Relaxed structures from a DFT study of one N2 molecule in borophosphosilicate glass with three B and two P to 14 Si (modelled as Si28B6P4O75)

They can include metastable forms, forms that only their symmetry keeps from distorting, and reference structures, such as a clean host or a free molecule. Many lattices were held, and may come from another functional. Learned potentials proposed many of the starting structures, and made any amorphous part.

A cell of the film with one added N2 (6 B, 2 N, 75 O, 4 P and 28 Si atoms), relaxed in r2SCAN+rVV10:
115
Lattice="11.787 -0.1262 0.1582 -0.1263 11.8653 0.0899 0.1592 0.0905 11.5547" pbc="T T T"
Si 3.906 11.749 0.24
Si 10.921 9.662 0.283
O 4.886 1.198 0.534
Si 5.133 2.773 0.474
O 9.699 10.674 0.539
O 8.354 0.956 0.823
O 1.582 3.4 0.894
O 8.404 3.293 1.259
Si 5.612 7.365 1.354
O 3.761 10.793 1.529
O 4.634 8.602 1.612
O 11.245 8.842 1.622
B 8.616 1.986 1.672
O 0.046 0.215 1.901
O 5.361 3.547 1.905
O 4.91 5.995 1.908
O 7.047 7.633 2.012
B 4.147 9.708 2.249
P 2.208 3.192 2.323
O 2.972 1.97 2.501
O 3.101 4.512 2.498
P 4.686 4.697 2.737
B 8.093 7.377 2.836
O 9.007 1.777 2.946
B 11.488 8.827 2.94
O 8.508 6.103 3.046
N 5.84 0.335 3.087
O 1.022 3.401 3.289
N 6.024 1.377 3.429
O 0.059 7.778 3.351
O 8.746 8.423 3.462
P 11.685 11.503 3.532
O 3.994 9.713 3.618
O 8.379 11.046 3.59
O 10.426 4.407 3.675
O 11.422 9.96 3.755
Si 9.116 0.585 4.027
O 5.078 4.746 4.128
O 6.474 9.278 4.247
O 1.216 11.874 4.162
O 10.706 0.314 4.343
Si 0.035 4.239 4.278
Si 9.3 5.421 4.279
Si 8.044 9.626 4.29
O 0.736 5.643 4.711
Si 11.701 6.931 4.948
Si 5.018 9.572 4.862
O 8.238 4.664 5.212
O 10.143 6.511 5.161
O 8.358 1.065 5.342
Si 1.769 0.066 5.651
O 11.469 3.2 5.718
O 5.128 10.906 5.746
O 3.254 0.684 5.77
O 8.536 9.75 5.83
O 0.417 8.042 5.939
O 4.593 8.398 5.879
O 5.819 1.493 6.217
O 1.537 10.44 6.342
Si 4.7 0.347 6.416
O 0.733 1.049 6.373
Si 7.404 1.455 6.584
Si 7.77 4.448 6.742
Si 0.399 2.567 6.788
O 6.259 4.982 6.948
Si 1.165 9.008 6.994
B 8.496 9.101 7.037
O 7.852 2.891 7.123
O 1.775 3.359 7.088
O 8.475 7.743 7.092
Si 4.116 8.211 7.415
O 2.513 8.266 7.452
O 7.606 0.33 7.717
O 8.763 5.246 7.727
O 4.611 6.791 7.934
O 4.533 0.071 7.999
O 3.991 4.251 8.122
Si 5.203 5.313 8.108
O 8.485 9.796 8.208
O 10.211 -0.01 8.315
O 11.271 2.375 8.279
Si 2.404 4.107 8.349
Si 8.916 6.734 8.296
O 0.187 9.181 8.271
O 4.712 9.349 8.418
O 1.701 5.567 8.583
Si 8.559 11.35 8.646
O 10.444 6.948 8.739
Si 4.154 10.704 9.109
O 0.864 0.58 9.217
Si 11.149 1.018 9.165
O 2.55 10.555 9.333
Si 11.429 7.964 9.506
O 5.943 5.279 9.552
O 7.949 6.995 9.572
O 2.107 3.269 9.73
B 1.603 6.154 9.824
O 0.878 7.279 10.014
O 8.209 11.519 10.217
O 8.964 3.571 10.267
Si 1.598 11.488 10.27
Si 6.862 6.234 10.467
O 10.476 1.135 10.631
O 4.802 11.045 10.56
O 10.621 8.706 10.684
O 2.245 5.577 10.911
Si 2.548 3.991 11.11
O 2.734 0.446 11.158
O 6.688 3.009 11.21
O 0.643 10.56 11.15
Si 9.329 0.187 11.293
O 4.114 3.693 11.323
O 5.973 7.274 11.316
P 8.046 3.782 11.371
O 7.597 5.273 11.594

A cell of the film with one added N2 (6 B, 2 N, 75 O, 4 P and 28 Si atoms), relaxed in r2SCAN+rVV10:
115
Lattice="11.787 -0.1262 0.1582 -0.1263 11.8653 0.0899 0.1592 0.0905 11.5547" pbc="T T T"
Si 3.973 11.644 0.201
O 4.96 1.086 0.502
Si 5.229 2.652 0.461
O 9.692 10.561 0.451
O 8.338 0.841 0.786
O 1.711 3.493 1
O 8.507 3.196 1.144
Si 5.659 7.236 1.262
O 3.909 10.665 1.479
B 8.627 1.893 1.6
O 4.979 5.779 1.609
O 4.618 8.408 1.57
O 11.237 8.763 1.565
O 0.037 0.154 1.837
O 5.506 3.338 1.932
O 7.042 7.489 2.023
B 4.196 9.549 2.196
P 2.345 3.136 2.396
O 3.022 1.856 2.468
P 4.924 4.609 2.642
O 3.33 4.372 2.678
B 8.131 7.264 2.798
O 8.962 1.713 2.892
B 11.474 8.767 2.883
O 8.61 6.006 2.967
O 0.054 7.729 3.304
O 1.171 3.351 3.377
O 8.765 8.334 3.406
O 8.367 10.972 3.517
P 11.669 11.446 3.47
O 4.015 9.559 3.562
O 10.483 4.28 3.683
O 11.398 9.906 3.689
O 5.548 4.897 3.915
Si 9.093 0.514 3.959
O 1.194 11.813 4.111
Si 9.346 5.319 4.232
O 6.495 9.206 4.179
Si 8.062 9.546 4.223
O 10.687 0.262 4.272
Si 0.104 4.18 4.292
O 0.749 5.62 4.658
Si 5.044 9.481 4.808
Si 11.702 6.89 4.903
O 10.157 6.432 5.118
O 8.254 4.593 5.153
O 8.35 0.994 5.278
N 3.392 4.655 5.444
N 3.282 5.752 5.59
O 5.117 10.859 5.619
O 3.243 0.64 5.697
Si 1.639 11.872 5.684
O 11.576 3.193 5.773
O 8.563 9.68 5.759
O 0.424 7.999 5.892
O 4.685 8.328 5.871
O 5.822 1.433 6.107
Si 4.699 0.289 6.311
O 0.724 0.968 6.34
O 1.566 10.378 6.286
Si 7.398 1.392 6.514
Si 7.775 4.387 6.68
Si 0.449 2.481 6.82
O 6.262 4.923 6.912
Si 1.2 8.948 6.942
O 8.566 7.683 7.035
B 8.538 9.039 6.972
O 7.84 2.828 7.058
O 1.857 3.166 7.211
Si 4.154 8.134 7.386
O 2.55 8.201 7.386
O 7.612 0.276 7.654
O 8.791 5.175 7.65
O 4.632 6.72 7.953
O 4.428 11.863 7.986
Si 5.248 5.247 8.117
O 8.494 9.742 8.137
O 4.057 4.16 8.217
Si 9.007 6.654 8.218
O 0.238 9.112 8.233
O 11.282 2.299 8.282
Si 2.468 3.982 8.434
O 4.734 9.284 8.38
O 10.098 11.784 8.386
O 1.744 5.444 8.595
Si 8.56 11.292 8.587
O 10.545 6.837 8.65
Si 4.178 10.654 9.035
O 0.879 0.528 9.235
Si 11.156 0.943 9.162
O 2.574 10.517 9.277
Si 11.494 7.868 9.448
O 6.047 5.226 9.522
O 8.075 6.928 9.515
O 2.178 3.201 9.846
B 1.688 6.088 9.809
O 0.954 7.211 9.972
O 8.992 3.498 10.141
O 8.191 11.45 10.156
Si 1.626 11.411 10.255
Si 6.984 6.183 10.411
O 4.844 10.993 10.477
O 10.462 1.056 10.617
O 10.654 8.588 10.619
O 2.38 5.565 10.896
O 0.659 10.459 11.097
Si 9.312 0.089 11.242
O 2.772 0.316 11.177
O 6.75 2.93 11.152
Si 2.659 3.986 11.177
O 6.121 7.266 11.233
P 8.114 3.702 11.277
O 4.216 3.639 11.384
O 7.693 5.197 11.534
Si 11.087 9.652 11.767
